Relaxed structures from a DFT study of interstitial O at the 1/2⟨110⟩ edge dislocation in Ir (Fm-3m)

They can include metastable forms and reference structures, such as a clean host or a free molecule. Learned potentials proposed many of the starting structures, and made any amorphous part.

The defect in the perfect supercell (Ir288O), relaxed in PBEsol with the first 48 atoms held:
289
Lattice="21.6691 0 0 10.8345 19.9043 0 0 0 9.383" pbc="T T T"
Ir 5.417 6.635 0
Ir 13.543 6.635 0
Ir 9.48 2.212 0.782
Ir 17.606 8.846 0.782
Ir 20.315 8.846 0.782
Ir 23.023 8.846 0.782
Ir 20.315 15.481 0.782
Ir 8.126 4.423 1.564
Ir 10.835 4.423 1.564
Ir 18.96 11.058 1.564
Ir 21.669 11.058 1.564
Ir 9.48 0 2.346
Ir 4.063 6.635 2.346
Ir 6.772 6.635 2.346
Ir 12.189 6.635 2.346
Ir 14.898 6.635 2.346
Ir 20.315 13.27 2.346
Ir 18.96 8.846 3.128
Ir 21.669 8.846 3.128
Ir 6.772 4.423 3.91
Ir 9.48 4.423 3.91
Ir 12.189 4.423 3.91
Ir 20.315 11.058 3.91
Ir 20.315 17.693 3.91
Ir 5.417 6.635 4.692
Ir 13.543 6.635 4.692
Ir 9.48 2.212 5.473
Ir 17.606 8.846 5.473
Ir 20.315 8.846 5.473
Ir 23.023 8.846 5.473
Ir 20.315 15.481 5.473
Ir 8.126 4.423 6.255
Ir 10.835 4.423 6.255
Ir 18.96 11.058 6.255
Ir 21.669 11.058 6.255
Ir 9.48 0 7.037
Ir 4.063 6.635 7.037
Ir 6.772 6.635 7.037
Ir 12.189 6.635 7.037
Ir 14.898 6.635 7.037
Ir 20.315 13.27 7.037
Ir 18.96 8.846 7.819
Ir 21.669 8.846 7.819
Ir 6.772 4.423 8.601
Ir 9.48 4.423 8.601
Ir 12.189 4.423 8.601
Ir 20.315 11.058 8.601
Ir 20.315 17.693 8.601
Ir 2.724 0.011 0.005
Ir 5.425 0.003 0.002
Ir 8.127 0.001 0.001
Ir 10.832 0.001 0
Ir 13.535 0.003 0.002
Ir 16.235 0.013 0.006
Ir 8.126 6.631 0.001
Ir 10.835 6.631 0.002
Ir 24.377 6.636 -0.001
Ir 8.122 13.258 0.002
Ir 10.838 13.259 0.001
Ir 13.546 13.267 0.001
Ir 18.962 13.269 0
Ir 21.669 13.269 0
Ir 24.377 13.268 0
Ir 27.084 13.267 0.003
Ir 1.36 2.219 0.78
Ir 4.068 2.218 0.782
Ir 6.773 2.213 0.782
Ir 12.186 2.213 0.783
Ir 14.892 2.218 0.784
Ir 17.601 2.22 0.78
Ir 20.316 2.234 0.762
Ir 6.77 8.842 0.782
Ir 9.48 8.832 0.789
Ir 12.19 8.842 0.782
Ir 14.899 8.846 0.781
Ir 25.731 8.846 0.782
Ir 9.48 15.478 0.77
Ir 12.2 15.48 0.777
Ir 14.905 15.477 0.783
Ir 17.61 15.481 0.782
Ir 23.02 15.48 0.783
Ir 25.725 15.477 0.785
Ir 28.43 15.48 0.778
Ir 10.871 17.696 1.512
Ir 29.759 17.695 1.513
Ir 2.711 4.428 1.562
Ir 5.42 4.426 1.565
Ir 13.54 4.426 1.565
Ir 16.25 4.427 1.561
Ir 18.96 4.428 1.559
Ir 21.67 4.428 1.559
Ir 8.125 11.05 1.562
Ir 10.835 11.05 1.563
Ir 13.546 11.053 1.563
Ir 16.254 11.057 1.563
Ir 24.376 11.057 1.563
Ir 27.083 11.054 1.564
Ir 13.562 17.696 1.57
Ir 16.258 17.693 1.567
Ir 18.963 17.692 1.565
Ir 21.666 17.692 1.565
Ir 24.372 17.692 1.568
Ir 27.067 17.697 1.571
Ir 1.362 0.009 2.342
Ir 4.071 0.002 2.346
Ir 6.775 0.001 2.346
Ir 12.185 0.001 2.346
Ir 14.888 0.003 2.347
Ir 17.596 0.009 2.343
Ir 20.313 0.054 2.307
Ir 9.48 6.629 2.348
Ir 17.606 6.636 2.343
Ir 20.315 6.637 2.344
Ir 23.023 6.637 2.343
Ir 9.481 13.264 2.34
Ir 12.193 13.26 2.341
Ir 14.901 13.268 2.345
Ir 17.608 13.269 2.346
Ir 23.022 13.268 2.346
Ir 25.729 13.269 2.345
Ir 28.436 13.261 2.342
Ir 2.712 2.218 3.125
Ir 5.419 2.214 3.127
Ir 8.126 2.212 3.127
Ir 10.833 2.212 3.128
Ir 13.54 2.214 3.128
Ir 16.247 2.219 3.125
Ir 18.959 2.221 3.12
Ir 21.671 2.221 3.118
Ir 5.41 8.835 3.125
Ir 8.124 8.84 3.128
Ir 10.837 8.84 3.128
Ir 13.549 8.835 3.125
Ir 16.253 8.847 3.127
Ir 24.377 8.847 3.127
Ir 10.835 15.477 3.122
Ir 13.544 15.481 3.129
Ir 16.256 15.479 3.126
Ir 18.962 15.48 3.128
Ir 21.668 15.481 3.128
Ir 24.374 15.479 3.127
Ir 27.085 15.482 3.13
Ir 29.796 15.478 3.123
Ir 31.15 17.785 3.649
Ir 4.064 4.426 3.908
Ir 14.896 4.426 3.909
Ir 17.606 4.425 3.906
Ir 20.315 4.427 3.906
Ir 23.023 4.425 3.906
Ir 6.761 11.036 3.905
Ir 9.48 11.041 3.906
Ir 12.2 11.037 3.905
Ir 14.901 11.055 3.908
Ir 17.608 11.056 3.909
Ir 23.021 11.056 3.909
Ir 25.73 11.055 3.909
Ir 12.196 17.697 3.904
Ir 14.919 17.695 3.916
Ir 17.612 17.693 3.911
Ir 23.018 17.693 3.91
Ir 25.711 17.695 3.917
Ir 28.433 17.698 3.906
Ir 0.005 0.002 4.685
Ir 2.717 0.007 4.685
Ir 5.424 0.004 4.692
Ir 8.127 0.001 4.692
Ir 10.832 0.001 4.692
Ir 13.535 0.004 4.692
Ir 16.242 0.007 4.685
Ir 18.955 0.004 4.684
Ir 8.125 6.632 4.692
Ir 10.835 6.632 4.693
Ir 16.252 6.636 4.69
Ir 18.959 6.636 4.688
Ir 21.67 6.636 4.688
Ir 24.378 6.636 4.689
Ir 8.095 13.213 4.673
Ir 10.866 13.215 4.672
Ir 13.551 13.259 4.69
Ir 16.254 13.268 4.69
Ir 18.962 13.269 4.691
Ir 21.668 13.268 4.691
Ir 24.376 13.268 4.691
Ir 27.08 13.259 4.69
Ir 1.362 2.222 5.472
Ir 4.069 2.216 5.471
Ir 6.775 2.214 5.474
Ir 12.185 2.214 5.474
Ir 14.892 2.216 5.472
Ir 17.599 2.221 5.471
Ir 20.315 2.211 5.468
Ir 6.769 8.84 5.473
Ir 9.48 8.838 5.474
Ir 12.191 8.841 5.473
Ir 14.898 8.844 5.473
Ir 25.73 8.845 5.473
Ir 9.479 15.206 5.47
Ir 12.194 15.477 5.473
Ir 14.909 15.479 5.473
Ir 17.61 15.48 5.473
Ir 23.02 15.48 5.474
Ir 25.721 15.479 5.474
Ir 28.437 15.477 5.474
O 9.479 17.138 5.469
Ir 18.961 4.428 6.249
Ir 21.669 4.428 6.25
Ir 13.612 17.694 6.246
Ir 27.015 17.696 6.247
Ir 2.711 4.427 6.253
Ir 5.418 4.425 6.255
Ir 13.541 4.425 6.255
Ir 16.25 4.427 6.253
Ir 8.121 11.041 6.258
Ir 10.838 11.041 6.258
Ir 13.548 11.052 6.257
Ir 16.254 11.056 6.254
Ir 24.375 11.056 6.255
Ir 27.082 11.052 6.257
Ir 16.278 17.695 6.259
Ir 18.971 17.693 6.256
Ir 21.658 17.693 6.255
Ir 24.351 17.694 6.261
Ir 11.061 17.785 6.373
Ir 29.568 17.783 6.375
Ir 4.079 0.008 7.038
Ir 6.778 0.002 7.038
Ir 12.182 0.002 7.039
Ir 14.88 0.009 7.038
Ir 20.315 0.004 7.031
Ir 17.568 0.051 7.05
Ir 9.48 6.632 7.039
Ir 17.606 6.636 7.035
Ir 20.315 6.639 7.033
Ir 23.024 6.637 7.035
Ir 12.196 13.262 7.038
Ir 14.903 13.265 7.036
Ir 17.609 13.268 7.037
Ir 23.021 13.268 7.037
Ir 25.727 13.266 7.037
Ir 28.433 13.263 7.039
Ir 1.392 0.052 7.051
Ir 9.48 13.214 7.07
Ir 2.724 2.231 7.822
Ir 5.421 2.216 7.82
Ir 8.127 2.213 7.819
Ir 10.833 2.213 7.819
Ir 13.538 2.216 7.82
Ir 16.237 2.231 7.823
Ir 18.955 2.224 7.815
Ir 21.674 2.224 7.815
Ir 5.416 8.844 7.82
Ir 8.126 8.84 7.822
Ir 10.835 8.84 7.822
Ir 13.544 8.844 7.821
Ir 16.253 8.845 7.818
Ir 24.377 8.846 7.819
Ir 10.839 15.476 7.812
Ir 13.552 15.475 7.817
Ir 16.258 15.478 7.821
Ir 18.962 15.48 7.819
Ir 21.668 15.48 7.82
Ir 24.371 15.478 7.822
Ir 27.078 15.476 7.818
Ir 29.791 15.476 7.813
Ir 4.07 4.435 8.604
Ir 14.89 4.433 8.604
Ir 17.604 4.428 8.597
Ir 20.315 4.435 8.589
Ir 23.026 4.428 8.597
Ir 9.48 11.036 8.612
Ir 6.768 11.052 8.602
Ir 12.193 11.052 8.601
Ir 14.9 11.055 8.601
Ir 17.607 11.057 8.601
Ir 23.022 11.057 8.601
Ir 25.73 11.056 8.601
Ir 12.237 17.696 8.63
Ir 14.916 17.694 8.606
Ir 17.614 17.693 8.6
Ir 23.015 17.692 8.601
Ir 25.714 17.693 8.606
Ir 28.391 17.698 8.633
Ir 31.149 17.697 8.584
Ir 18.956 0.014 9.372
Ir 21.673 0.013 9.373
Ir 16.252 6.636 9.382
Ir 18.96 6.638 9.38
Ir 21.669 6.638 9.381
Ir 16.254 13.267 9.382
